Relaxed structures from a DFT study of Cl at the asymmetric 52.2° grain boundary (3 -4 0)/(2 -11 10) (Σ75) in bcc W

They can include metastable forms and reference structures, such as a clean host or a free molecule. Learned potentials proposed many of the starting structures, and made any amorphous part.

A form of the boundary (Cl8W294), relaxed in r2SCAN:
302
Lattice="9.507 0 0.0038 -3.169 15.8449 -0.0042 3.656 8.5398 32.4765" pbc="T T T"
W 0.79 6.832 0.157
W 3.959 6.83 0.157
W 7.13 6.832 0.151
W -0.796 4.637 0.458
W 2.368 4.635 0.466
W 5.542 4.635 0.462
W 0.787 2.407 0.77
W 3.959 2.408 0.766
W 7.128 2.405 0.763
W -0.792 16.001 1.086
W 2.377 16.003 1.077
W 5.549 15.998 1.084
W -2.369 13.753 1.425
W 0.801 13.75 1.425
W 3.973 13.753 1.425
W -0.79 11.526 1.759
W 2.385 11.524 1.767
W 5.553 11.528 1.765
W 0.788 9.332 2.116
W 3.96 9.332 2.107
W 7.13 9.331 2.107
W -0.8 7.157 2.42
W 2.363 7.16 2.42
W 5.534 7.154 2.411
W 0.781 4.966 2.701
W 3.945 4.953 2.694
W 7.12 4.961 2.689
W 2.366 2.723 2.959
W 5.536 2.729 2.96
W 8.705 2.727 2.96
W -2.364 16.308 3.249
W 0.808 16.323 3.245
W 3.961 16.319 3.243
W -0.777 14.076 3.621
W 2.401 14.082 3.597
W 5.561 14.07 3.63
W 0.813 11.839 3.965
W 3.976 11.838 3.976
W 7.134 11.846 3.98
W -0.802 9.642 4.396
W 2.362 9.628 4.398
W 5.528 9.635 4.372
W 0.767 7.483 4.749
W 3.927 7.46 4.691
W 7.107 7.466 4.693
W 2.341 5.292 4.93
W 5.511 5.289 4.916
W 8.685 5.287 4.94
W 0.773 3.048 5.117
W 3.943 3.029 5.127
W 7.105 3.044 5.118
W -0.724 16.6 5.4
W 2.405 16.618 5.426
W 5.55 16.62 5.378
W 0.846 14.405 5.765
W 3.983 14.387 5.758
W 7.153 14.353 5.886
W 2.362 12.197 6.037
W -0.712 12.191 6.09
W 5.6 12.182 6.173
W 3.98 9.896 6.565
W 7.123 9.936 6.646
W 0.776 9.983 6.775
W 5.482 7.762 7.042
W 8.652 7.8 7.082
W 5.481 3.332 7.248
W 0.706 5.559 7.237
W 3.874 5.55 7.168
W 7.05 5.577 7.158
W 2.314 7.823 7.152
W 2.326 3.318 7.254
W 8.625 3.322 7.302
W 7.153 16.921 7.36
W 4.05 16.841 7.51
W 0.889 16.884 7.576
W -0.701 14.505 8.05
W 7.534 12.193 8.261
Cl 4.195 14.493 8.256
Cl 4.615 11.414 8.372
Cl 1.699 11.719 8.44
Cl 1.567 14.776 8.703
W 6.435 14.861 8.907
W -0.993 17.055 9.446
W 6.385 2.51 9.527
W 3.775 3.377 9.493
W 5.348 5.556 9.5
W 5.809 17.665 9.507
W 1.071 4.033 9.559
W 7.958 4.751 9.569
W 2.655 6.254 9.595
W 9.523 7.01 9.615
W 6.867 7.804 9.568
W 4.207 8.465 9.719
W 1.541 9.192 9.79
W 8.394 10.017 9.945
W 5.849 10.74 10.349
W 3.151 11.505 10.472
W 0.395 12.24 10.525
W 7.326 13.033 10.743
W 4.678 13.746 10.938
W 2.078 14.458 11.078
W -0.567 15.169 11.165
W 6.319 15.932 11.358
W 3.683 16.62 11.387
W 1.077 17.371 11.448
W 5.817 3.81 11.724
W -1.575 18.199 11.66
W 5.282 18.91 11.722
W 3.183 4.571 11.78
W 10.032 5.306 11.838
W 7.388 6.04 11.868
W 4.751 6.788 11.906
W 2.095 7.521 11.978
W 8.96 8.256 12.061
W 6.332 8.963 12.213
W 3.656 9.702 12.317
W 1.013 10.444 12.42
W 7.902 11.168 12.628
W 5.253 11.906 12.773
W 2.595 12.627 12.9
W -0.03 13.367 13.049
W 6.853 14.107 13.22
W 4.204 14.847 13.336
W 1.566 15.594 13.433
W 8.447 16.339 13.574
W 5.8 17.094 13.697
W 3.165 17.827 13.745
W 0.542 18.578 13.824
W 7.392 19.343 13.942
W 7.912 4.247 14.007
W 5.275 4.977 14.05
W 2.63 5.722 14.124
W 9.493 6.469 14.205
W 6.856 7.194 14.279
W 4.211 7.92 14.369
W 1.566 8.666 14.463
W 8.437 9.397 14.588
W 5.791 10.124 14.723
W 3.148 10.857 14.848
W 0.513 11.602 14.98
W 7.377 12.335 15.14
W 4.728 13.072 15.259
W 2.089 13.816 15.401
W 8.967 14.554 15.529
W 6.323 15.29 15.665
W 3.677 16.029 15.76
W 1.046 16.774 15.858
W 7.915 17.512 15.967
W 5.267 18.253 16.057
W 2.63 18.994 16.118
W -0.011 19.736 16.188
W 10.018 4.642 16.288
W 7.377 5.385 16.359
W 4.74 6.125 16.419
W 2.091 6.866 16.509
W 8.961 7.605 16.618
W 6.33 8.349 16.716
W 3.684 9.089 16.811
W 1.04 9.825 16.947
W 7.918 10.563 17.075
W 5.279 11.307 17.217
W 2.63 12.044 17.336
W 9.494 12.777 17.496
W 6.859 13.522 17.628
W 4.216 14.255 17.753
W 1.569 14.981 17.888
W 8.441 15.713 18.013
W 5.796 16.458 18.108
W 3.151 17.185 18.197
W 0.514 17.91 18.271
W 7.377 18.657 18.352
W 4.731 19.402 18.426
W 2.615 5.036 18.534
W 2.095 20.132 18.469
W 9.465 5.8 18.652
W 6.842 6.551 18.731
W 4.207 7.285 18.779
W 1.56 8.039 18.902
W 8.441 8.785 19.043
W 5.803 9.531 19.14
W 3.154 10.271 19.256
W 10.037 11.012 19.427
W 7.411 11.752 19.576
W 4.754 12.473 19.703
W 2.105 13.211 19.848
W 8.994 13.934 20.056
W 6.351 14.677 20.159
W 3.675 15.416 20.263
W 1.046 16.122 20.416
W 7.912 16.858 20.498
W 5.256 17.591 20.57
W 2.619 18.339 20.608
W -0.025 19.073 20.638
W 6.824 19.808 20.696
W 4.725 5.469 20.754
W 11.582 6.179 20.817
W 4.19 20.569 20.752
W 8.93 7.008 21.029
W 6.324 7.758 21.089
W 3.688 8.447 21.118
W 10.574 9.209 21.311
W 7.929 9.921 21.398
W 5.329 10.633 21.539
W 2.681 11.346 21.733
W 9.612 12.138 21.951
W 6.856 12.874 22.005
W 4.158 13.638 22.127
W 1.613 14.362 22.531
W 8.466 15.186 22.686
W 5.8 15.914 22.757
W 3.14 16.575 22.908
W 0.484 17.369 22.862
W 7.352 18.125 22.881
W 2.049 19.628 22.907
W 8.936 20.346 22.918
W 3.622 21.869 22.949
W 4.198 6.714 22.969
W 11 7.324 23.031
W 4.658 18.823 22.976
W 6.232 21.001 22.984
W 3.572 9.517 23.569
Cl 8.44 9.603 23.773
Cl 8.308 12.66 24.036
Cl 5.392 12.964 24.104
Cl 5.812 9.886 24.221
W 2.473 12.186 24.215
W 10.708 9.874 24.426
W 9.118 7.495 24.9
W 5.957 7.538 24.966
W 2.854 7.458 25.116
W 9.301 18.819 25.239
W 4.525 21.047 25.228
W 1.382 21.057 25.175
W 7.681 21.061 25.223
W 7.693 16.556 25.324
W 2.957 18.802 25.318
W 6.133 18.829 25.308
W 1.355 16.579 25.394
W 4.525 16.617 25.434
W 9.231 14.396 25.701
W 2.884 14.443 25.83
W 6.026 14.483 25.911
W 4.407 12.197 26.303
W 7.645 12.182 26.439
W 10.719 12.188 26.386
W 2.854 10.026 26.59
W 6.024 9.992 26.718
W 9.161 9.974 26.712
W 7.602 7.761 27.05
W 4.457 7.758 27.098
W 10.731 7.778 27.076
W 6.064 21.349 27.349
W 2.902 21.334 27.358
W 9.234 21.331 27.359
W 1.322 19.092 27.536
W 7.666 19.087 27.546
W 4.496 19.089 27.56
W 9.24 16.896 27.727
W 2.9 16.913 27.783
W 6.08 16.919 27.786
W 4.479 14.744 28.104
W 10.809 14.737 28.081
W 7.645 14.751 28.078
W 2.873 12.533 28.496
W 6.031 12.54 28.5
W 9.194 12.54 28.512
W 4.446 10.309 28.846
W 7.606 10.296 28.879
W 10.784 10.303 28.855
W 6.046 8.059 29.233
W 9.199 8.056 29.231
W 12.371 8.071 29.228
W 4.471 21.65 29.516
W 1.301 21.652 29.517
W 7.641 21.656 29.517
W 2.887 19.418 29.787
W 6.062 19.425 29.783
W 9.226 19.413 29.775
W 4.473 17.225 30.065
W 7.644 17.219 30.057
W 10.807 17.222 30.056
W 2.877 15.048 30.369
W 6.047 15.047 30.37
W 9.219 15.046 30.361
W 4.454 12.851 30.711
W 7.622 12.854 30.709
W 10.797 12.852 30.718
W 6.034 10.626 31.052
W 9.205 10.628 31.051
W 12.376 10.626 31.051
W 4.457 8.381 31.392
W 7.63 8.376 31.399
W 10.799 8.378 31.39
W 2.879 21.974 31.713
W 6.048 21.97 31.71
W 9.22 21.972 31.706
W 4.465 19.744 32.014
W 7.639 19.744 32.011
W 10.803 19.742 32.018
W 2.877 17.546 32.325
W 6.047 17.549 32.319
W 9.217 17.547 32.319

A form of the boundary (Cl8W292), relaxed in r2SCAN:
300
Lattice="9.507 0 -0.0008 -3.169 15.8449 -0.0104 3.6631 8.6174 32.219" pbc="T T T"
W 0.79 6.825 0.163
W 3.959 6.825 0.16
W 7.129 6.825 0.154
W -0.799 4.62 0.465
W 2.365 4.618 0.472
W 5.538 4.619 0.468
W 0.787 2.393 0.78
W 3.955 2.391 0.779
W 7.127 2.388 0.772
W -0.797 16 1.097
W 2.377 16.003 1.079
W 5.554 15.998 1.092
W -2.368 13.768 1.424
W 0.802 13.768 1.425
W 3.976 13.77 1.421
W -0.79 11.54 1.746
W 5.554 11.541 1.749
W 2.384 11.539 1.75
W 0.787 9.339 2.099
W 3.958 9.339 2.089
W 7.13 9.337 2.09
W -0.803 7.154 2.403
W 2.36 7.155 2.405
W 5.53 7.15 2.392
W 0.775 4.947 2.706
W 3.939 4.937 2.689
W 7.115 4.947 2.683
W 2.362 2.702 2.977
W 5.535 2.709 2.969
W 8.71 2.707 2.97
W -2.358 16.307 3.309
W 0.787 16.321 3.287
W 3.989 16.317 3.275
W -0.773 14.093 3.632
W 2.407 14.099 3.597
W 5.574 14.081 3.633
W 0.816 11.853 3.945
W 3.976 11.852 3.95
W 7.139 11.856 3.954
W 5.524 9.638 4.337
W -0.805 9.643 4.365
W 2.358 9.634 4.368
W 0.763 7.484 4.713
W 3.919 7.463 4.657
W 7.098 7.473 4.657
W 2.334 5.282 4.907
W 5.499 5.287 4.881
W 8.675 5.29 4.899
W 3.932 3.003 5.133
W 7.116 3.024 5.108
W 0.773 3.011 5.15
W 2.419 16.616 5.432
W 5.635 16.607 5.5
W -0.77 16.599 5.591
W 0.846 14.41 5.779
W 4.001 14.393 5.765
W 7.181 14.376 5.903
W 2.367 12.207 6.008
W -0.716 12.177 6.055
W 5.588 12.178 6.118
W 3.976 9.902 6.527
W 7.11 9.926 6.612
W 0.774 9.982 6.721
W 5.465 7.774 6.995
W 8.641 7.803 7.026
W 3.855 5.559 7.118
W 7.033 5.602 7.097
W 2.305 7.826 7.107
W 2.299 3.313 7.218
W 5.481 3.365 7.196
W 0.701 5.587 7.181
W 8.61 3.376 7.256
W 4.035 16.825 7.513
W 1.016 16.861 7.646
W -0.665 14.393 8.066
W 7.451 12.158 8.192
Cl 4.201 14.487 8.245
Cl 4.61 11.444 8.292
Cl 1.695 11.705 8.376
Cl 1.62 14.72 8.593
W 6.469 15.052 8.586
W -1.151 17.039 9.042
W 5.849 17.681 9.274
W 6.391 2.555 9.443
W 3.746 3.395 9.392
W 5.333 5.581 9.429
W 1.064 4.085 9.469
W 7.953 4.788 9.485
W 2.655 6.29 9.527
W 9.528 7.046 9.547
W 6.865 7.827 9.491
W 4.21 8.501 9.655
W 1.536 9.235 9.717
W 8.381 10.043 9.847
W 5.837 10.759 10.257
W 3.15 11.53 10.386
W 0.362 12.282 10.403
W 7.313 13.083 10.625
W 4.695 13.776 10.769
W -0.597 15.253 10.931
W 2.072 14.481 10.959
W 6.3 15.961 11.155
W 3.689 16.645 11.239
W 1.055 17.389 11.269
W -1.569 18.195 11.449
W 5.81 3.84 11.623
W 5.289 18.935 11.574
W 3.175 4.592 11.678
W 10.03 5.328 11.744
W 7.385 6.069 11.776
W 4.747 6.817 11.821
W 2.093 7.551 11.897
W 8.958 8.285 11.972
W 6.329 8.993 12.124
W 3.652 9.731 12.226
W 1.007 10.474 12.32
W 7.898 11.201 12.51
W 5.248 11.944 12.66
W 2.591 12.66 12.778
W -0.041 13.41 12.902
W 6.851 14.149 13.057
W 4.202 14.876 13.183
W 1.552 15.629 13.276
W 8.436 16.372 13.391
W 5.801 17.119 13.525
W 3.156 17.854 13.596
W 0.528 18.603 13.673
W 7.393 19.362 13.788
W 7.912 4.269 13.879
W 5.271 5.006 13.945
W 2.627 5.748 14.019
W 9.491 6.497 14.099
W 6.853 7.223 14.177
W 4.206 7.951 14.275
W 1.563 8.699 14.366
W 8.434 9.429 14.483
W 5.787 10.156 14.612
W 3.144 10.89 14.739
W 0.507 11.638 14.859
W 7.373 12.368 15.006
W 4.725 13.104 15.12
W 2.083 13.849 15.26
W 8.962 14.585 15.37
W 6.319 15.32 15.501
W 3.672 16.06 15.605
W 1.037 16.804 15.704
W 7.911 17.542 15.802
W 5.263 18.283 15.898
W 2.622 19.025 15.974
W -0.018 19.77 16.057
W 10.016 4.671 16.157
W 7.376 5.415 16.24
W 4.736 6.157 16.316
W 2.088 6.898 16.412
W 8.962 7.637 16.51
W 6.326 8.381 16.609
W 3.679 9.121 16.713
W 1.037 9.855 16.844
W 7.915 10.592 16.954
W 5.273 11.336 17.094
W 2.626 12.072 17.208
W 9.491 12.803 17.355
W 6.855 13.551 17.475
W 4.212 14.284 17.602
W 1.565 15.012 17.731
W 8.435 15.742 17.848
W 5.793 16.49 17.939
W 3.145 17.218 18.037
W 0.507 17.944 18.115
W 7.371 18.693 18.195
W 4.727 19.434 18.269
W 2.086 20.172 18.335
W 2.606 5.078 18.426
W 9.47 5.838 18.541
W 6.842 6.587 18.618
W 4.198 7.322 18.689
W 1.562 8.069 18.823
W 8.446 8.812 18.938
W 5.796 9.565 19.03
W 3.147 10.292 19.157
W 10.04 11.031 19.312
W 7.407 11.781 19.436
W 4.751 12.497 19.554
W 2.1 13.24 19.704
W 8.991 13.967 19.894
W 6.347 14.71 19.988
W 3.669 15.448 20.09
W 1.04 16.156 20.242
W 7.905 16.89 20.317
W 5.252 17.624 20.393
W 2.613 18.371 20.438
W -0.032 19.113 20.47
W 6.823 19.849 20.536
W 4.188 20.601 20.591
W 1.54 21.351 20.63
W 11.568 6.246 20.765
W 8.944 7.052 20.945
W 6.309 7.796 20.975
W 3.698 8.48 21.059
W 10.596 9.187 21.283
W 7.926 9.96 21.255
W 5.303 10.665 21.445
W 2.685 11.358 21.589
W 9.637 12.158 21.811
W 6.848 12.911 21.828
W 4.162 13.682 21.957
W 1.617 14.398 22.367
W 8.462 15.206 22.497
W 5.789 15.94 22.559
W 3.133 16.614 22.723
W 0.47 17.395 22.667
W 7.343 18.151 22.687
W 2.045 19.653 22.729
W 8.935 20.356 22.745
W 4.665 18.86 22.785
W 6.252 21.045 22.822
W 3.607 21.886 22.771
W 4.15 6.76 22.94
W 11.149 7.402 23.172
W 3.529 9.389 23.628
Cl 8.378 9.72 23.621
Cl 8.303 12.735 23.838
Cl 5.389 12.997 23.922
Cl 5.797 9.953 23.968
W 2.547 12.283 24.022
W 10.664 10.048 24.148
W 8.983 7.579 24.568
W 5.963 7.616 24.701
W 9.297 18.854 25.033
W 1.388 21.065 24.958
W 4.518 21.076 25.018
W 7.699 21.128 24.996
W 7.693 16.614 25.107
W 2.965 18.839 25.117
W 6.143 18.882 25.096
W 1.358 16.638 25.188
W 4.534 16.667 25.218
W 9.224 14.458 25.493
W 2.888 14.515 25.602
W 6.022 14.539 25.687
W 4.41 12.263 26.096
W 7.632 12.234 26.206
W 10.714 12.264 26.159
W 2.817 10.065 26.311
W 5.997 10.048 26.449
W 9.152 10.031 26.435
W 10.769 7.841 26.623
W 4.364 7.834 26.714
W 7.579 7.824 26.782
W 2.883 21.417 27.106
W 6.066 21.437 27.081
W 9.225 21.43 27.064
W 1.323 19.15 27.315
W 4.499 19.154 27.333
W 7.665 19.158 27.307
W 9.235 16.956 27.501
W 2.9 16.968 27.557
W 6.079 16.978 27.557
W 7.641 14.807 27.846
W 10.803 14.797 27.849
W 4.474 14.803 27.877
W 2.859 12.585 28.26
W 6.022 12.589 28.264
W 9.182 12.588 28.269
W 7.592 10.342 28.617
W 10.772 10.348 28.582
W 4.424 10.36 28.581
W 6.009 8.124 28.939
W 9.211 8.119 28.927
W 12.356 8.134 28.905
W 1.289 21.734 29.244
W 4.463 21.731 29.245
W 7.637 21.739 29.237
W 2.883 19.494 29.531
W 6.059 19.504 29.525
W 9.223 19.494 29.508
W 4.468 17.29 29.822
W 7.638 17.286 29.809
W 10.801 17.286 29.811
W 2.869 15.104 30.124
W 6.04 15.102 30.125
W 9.211 15.102 30.115
W 4.444 12.9 30.465
W 7.614 12.902 30.464
W 10.788 12.901 30.468
W 6.022 10.671 30.792
W 9.196 10.673 30.789
W 12.366 10.673 30.79
W 4.444 8.443 31.122
W 7.621 8.437 31.135
W 10.795 8.441 31.117
W 6.043 22.05 31.435
W 9.212 22.048 31.434
W 2.871 22.052 31.442
W 4.46 19.821 31.746
W 7.633 19.823 31.742
W 10.797 19.82 31.749
W 2.869 17.615 32.06
W 6.04 17.616 32.054
W 9.209 17.616 32.051

A form of the boundary (Cl8W290), relaxed in r2SCAN:
298
Lattice="9.507 0 -0.0003 -3.169 15.8449 0.0019 5.782 3.8761 32.119" pbc="T T T"
W 0.781 6.81 0.172
W 3.951 6.81 0.174
W 7.12 6.81 0.173
W -0.814 4.589 0.502
W 2.353 4.588 0.495
W 5.525 4.589 0.501
W 0.772 2.371 0.803
W 3.944 2.37 0.803
W 7.115 2.365 0.814
W 2.376 0.157 1.116
W 5.546 0.156 1.117
W 8.715 0.158 1.118
W -2.358 13.796 1.416
W 0.812 13.797 1.42
W 3.978 13.805 1.422
W -0.767 11.577 1.714
W 2.401 11.579 1.717
W 5.572 11.579 1.716
W 0.802 9.342 2.024
W 3.975 9.343 2.024
W 7.14 9.341 2.023
W -0.81 7.121 2.394
W 2.363 7.122 2.387
W 5.531 7.124 2.394
W 0.751 4.913 2.722
W 3.924 4.912 2.719
W 7.095 4.912 2.718
W 2.333 2.699 3.005
W 5.519 2.694 3.024
W 8.684 2.701 3.038
W 0.782 0.479 3.34
W 3.955 0.474 3.342
W 7.13 0.474 3.383
W -0.754 14.1 3.649
W 2.407 14.108 3.673
W 5.58 14.11 3.658
W 0.838 11.9 3.915
W 4.01 11.907 3.905
W 7.184 11.898 3.914
W 2.415 9.65 4.184
W -0.77 9.65 4.203
W 5.586 9.654 4.206
W 0.745 7.429 4.613
W 3.93 7.429 4.625
W 7.081 7.42 4.633
W 2.295 5.255 4.943
W 8.634 5.236 4.963
W 5.469 5.263 4.951
W 3.895 3.032 5.195
W 7.067 3.018 5.239
W 0.718 3.036 5.251
W 2.382 0.793 5.474
W 5.491 0.765 5.58
W 8.698 0.801 5.574
W 7.188 14.387 5.842
W 0.878 14.357 5.937
W 4.036 14.414 5.963
W 2.507 12.186 6.13
W 5.646 12.205 6.121
W -0.664 12.189 6.157
W 0.909 9.966 6.267
W 4.079 9.966 6.286
W 7.234 9.957 6.317
W 2.227 7.745 6.86
W 8.53 7.702 6.936
W 5.386 7.728 7.06
W 6.904 5.505 7.232
W 0.614 5.609 7.244
W 3.748 5.593 7.241
W 5.31 3.325 7.321
W 2.257 3.337 7.381
W 8.566 3.378 7.494
W 6.964 1.143 7.654
Cl -0.404 16.755 7.842
Cl 6.99 14.783 8.205
W 4.223 12.314 8.349
W 2.62 14.453 8.335
W 9.041 9.937 8.366
W 2.742 10 8.395
W 1.082 12.217 8.409
W 7.459 12.389 8.449
W 5.918 10.26 8.465
W -0.206 14.545 8.887
Cl 10.15 2.384 9.004
W 1.552 16.903 9.2
W 6.521 3.328 9.567
W 3.826 3.982 9.624
Cl 5.035 16.143 9.612
W 1.174 4.662 9.693
W 8.067 5.497 9.667
W 5.362 6.181 9.698
W 2.71 6.968 9.712
W 9.592 7.694 9.906
W 6.909 8.367 10.111
W 4.232 9.082 10.361
W 1.447 9.945 10.56
W 8.306 10.734 10.627
W 5.686 11.463 10.73
W 3.03 12.152 10.722
W 0.417 12.908 10.898
W 7.31 13.629 11.006
W 4.597 14.283 11.036
W 2.012 15.096 11.103
W -0.565 15.831 11.314
W 6.876 1.426 11.454
W 4.256 2.197 11.576
W 6.411 16.556 11.551
W 11.129 2.923 11.695
W 8.49 3.681 11.769
W 5.865 4.452 11.882
W 3.213 5.176 11.946
W 10.076 5.922 12.009
W 7.432 6.657 12.124
W 4.767 7.351 12.252
W 2.11 8.089 12.388
W 8.96 8.845 12.516
W 6.314 9.576 12.633
W 3.651 10.325 12.755
W 0.991 11.091 12.902
W 7.849 11.835 12.997
W 5.199 12.556 13.089
W 2.575 13.295 13.184
W -0.049 14.056 13.3
W 6.817 14.776 13.404
W 4.177 15.494 13.476
W 1.577 16.249 13.585
W 8.464 16.999 13.729
W 8.969 1.879 13.8
W 6.34 2.618 13.882
W 3.712 3.372 13.981
W 10.585 4.106 14.077
W 7.952 4.843 14.168
W 5.302 5.587 14.277
W 2.651 6.322 14.375
W 9.512 7.051 14.487
W 6.867 7.79 14.601
W 4.221 8.535 14.719
W 1.567 9.276 14.839
W 8.425 10.012 14.959
W 5.782 10.754 15.075
W 3.135 11.501 15.183
W 9.995 12.242 15.306
W 7.355 12.975 15.416
W 4.713 13.717 15.508
W 2.076 14.454 15.607
W 8.945 15.197 15.716
W 6.3 15.933 15.821
W 3.677 16.667 15.904
W 1.048 17.413 16.018
W 11.071 2.312 16.101
W 8.442 3.057 16.215
W 5.819 3.792 16.297
W 3.174 4.528 16.403
W 10.043 5.27 16.512
W 7.406 6.007 16.61
W 4.765 6.75 16.703
W 2.124 7.482 16.813
W 8.984 8.224 16.935
W 6.337 8.97 17.043
W 3.694 9.713 17.159
W 10.552 10.449 17.28
W 7.898 11.19 17.399
W 5.252 11.934 17.517
W 2.607 12.674 17.631
W 9.468 13.403 17.744
W 6.817 14.138 17.842
W 4.167 14.881 17.95
W 1.534 15.619 18.042
W 8.407 16.352 18.138
W 5.78 17.107 18.236
W 3.15 17.846 18.319
W 3.655 2.726 18.39
W 10.542 3.475 18.534
W 7.942 4.231 18.642
W 5.303 4.948 18.715
W 12.169 5.669 18.819
W 9.544 6.43 18.935
W 6.92 7.169 19.029
W 4.27 7.89 19.122
W 11.128 8.633 19.217
W 8.468 9.4 19.363
W 5.805 10.149 19.485
W 3.159 10.88 19.602
W 10.009 11.635 19.731
W 7.352 12.374 19.866
W 4.687 13.068 19.995
W 2.043 13.803 20.109
W 8.906 14.549 20.172
W 6.255 15.272 20.236
W 3.629 16.043 20.349
W 0.99 16.802 20.424
W 7.863 17.527 20.542
W 5.708 3.169 20.568
W 5.243 18.298 20.665
W 12.684 3.893 20.804
W 10.107 4.628 21.016
W 7.522 5.442 21.082
W 4.809 6.096 21.113
W 11.702 6.817 21.221
W 9.089 7.573 21.397
W 6.433 8.262 21.388
W 3.814 8.991 21.492
W 10.672 9.78 21.558
W 7.887 10.643 21.758
W 5.21 11.358 22.007
W 2.527 12.03 22.213
W 9.409 12.756 22.406
W 6.757 13.544 22.421
W 10.946 15.062 22.425
Cl 7.084 3.581 22.506
W 4.052 14.228 22.452
W 8.293 15.743 22.494
W 5.598 16.397 22.551
W 10.567 2.821 22.918
Cl 1.969 17.341 23.114
W 12.325 5.18 23.232
W 4.66 7.336 23.669
W 11.037 7.508 23.709
W 6.201 9.464 23.654
W 9.377 9.724 23.723
W 9.499 5.272 23.783
W 7.896 7.41 23.77
W 3.078 9.787 23.753
Cl 5.129 4.942 23.913
Cl 12.523 2.97 24.277
W 5.155 18.581 24.465
W 3.553 16.347 24.625
W 9.862 16.387 24.737
W 6.809 16.4 24.798
W 8.372 14.132 24.877
W 11.505 14.116 24.874
W 5.215 14.22 24.887
W 6.733 11.997 25.059
W 3.59 12.023 25.182
W 9.892 11.98 25.258
W 4.885 9.768 25.801
W 8.04 9.759 25.832
W 11.21 9.759 25.852
W 6.473 7.519 25.997
W 9.612 7.538 25.988
W 12.783 7.536 25.962
W 8.083 5.311 26.155
W 11.241 5.367 26.181
W 4.931 5.338 26.276
W 3.421 18.923 26.545
W 6.628 18.959 26.539
W 9.737 18.931 26.644
W 5.052 16.707 26.879
W 8.224 16.693 26.923
W 11.401 16.689 26.868
W 3.485 14.488 27.156
W 6.65 14.462 27.168
W 9.825 14.47 27.176
W 5.038 12.305 27.485
W 8.189 12.296 27.493
W 11.374 12.296 27.506
W 6.533 10.07 27.913
W 9.704 10.075 27.934
W 12.889 10.075 27.916
W 4.935 7.827 28.205
W 8.109 7.817 28.213
W 11.281 7.824 28.204
W 9.712 5.616 28.445
W 6.539 5.615 28.46
W 12.873 5.624 28.47
W 4.989 19.251 28.736
W 11.337 19.245 28.778
W 8.164 19.25 28.777
W 3.435 17.023 29.08
W 6.6 17.03 29.094
W 9.786 17.026 29.114
W 5.024 14.813 29.4
W 8.195 14.813 29.4
W 11.368 14.812 29.396
W 6.588 12.601 29.724
W 9.756 12.602 29.731
W 12.929 12.604 29.724
W 4.979 10.384 30.095
W 8.144 10.382 30.094
W 11.317 10.383 30.095
W 6.547 8.146 30.402
W 9.718 8.146 30.401
W 12.886 8.148 30.405
W 8.141 5.92 30.697
W 11.307 5.928 30.699
W 14.478 5.928 30.702
W 3.404 19.566 31
W 6.574 19.568 31.002
W 9.743 19.568 31.003
W 5.004 17.359 31.304
W 8.176 17.355 31.315
W 11.347 17.353 31.316
W 6.595 15.136 31.618
W 9.766 15.136 31.624
W 12.933 15.136 31.617
W 4.999 12.914 31.946
W 8.168 12.915 31.944
W 11.338 12.915 31.946
